Relaxed crystal structures

Cu3Zn2V2O10 (P-3m1), relaxed in r2SCAN:
{"group": "P-3m1", "cell": {"a": 6.35, "c": 8.474}, "sites": [["Cu", "3e", 0.5, 0, 0], ["Zn", "2d", "1/3", "2/3", 0.2816], ["V", "2d", "1/3", "2/3", 0.7013], ["O", "2d", "1/3", "2/3", 0.0378], ["O", "2d", "1/3", "2/3", 0.507], ["O", "6i", 0.4832, 0.5168, 0.7704]]}

Cu3Mg2V2O10 (P-3m1), relaxed in r2SCAN:
{"group": "P-3m1", "cell": {"a": 6.347, "c": 8.493}, "sites": [["Cu", "3e", 0.5, 0, 0], ["Mg", "2d", "1/3", "2/3", 0.2782], ["V", "2d", "1/3", "2/3", 0.7024], ["O", "2d", "1/3", "2/3", 0.0361], ["O", "2d", "1/3", "2/3", 0.5092], ["O", "6i", 0.4837, 0.5163, 0.7699]]}

Cu3Co2V2O10 (P-3m1), relaxed in r2SCAN:
{"group": "P-3m1", "cell": {"a": 6.285, "c": 8.528}, "sites": [["Cu", "3e", 0.5, 0, 0], ["Co", "2d", "1/3", "2/3", 0.2851], ["V", "2d", "1/3", "2/3", 0.7008], ["O", "2d", "1/3", "2/3", 0.0399], ["O", "2d", "1/3", "2/3", 0.5074], ["O", "6i", 0.4853, 0.5147, 0.7698]]}

CuGeO3 (P4/m), relaxed in r2SCAN:
{"group": "P4/m", "cell": {"a": 10.267, "c": 2.952}, "sites": [["Cu", "4j", 0.3, 0.8758, 0], ["Ge", "4k", 0.3762, 0.157, 0.5], ["O", "4k", 0.3405, -0.0095, 0.5], ["O", "4k", 0.2511, 0.7653, 0.5], ["O", "4j", 0.4646, 0.1934, 0]]}

TlCuO (I4/mmm), relaxed in r2SCAN:
{"group": "I4/mmm", "cell": {"a": 8.792, "c": 5.847}, "sites": [["Cu", "8h", 0.1483, 0.1483, 0], ["O", "8i", 0.2944, 0, 0], ["Tl", "8j", 0.2156, 0.5, 0]]}

AgCuO2 (R3), relaxed in r2SCAN:
{"group": "R3", "cell": {"a": 14.66, "c": 2.764}, "sites": [["Cu", "9b", 0.2404, 0.0688, 0], ["Ag", "9b", 0.1569, 0.2086, 0.489], ["O", "9b", 0.2725, 0.1646, 0.4982], ["O", "9b", 0.2036, 0.9743, 0.5021]]}
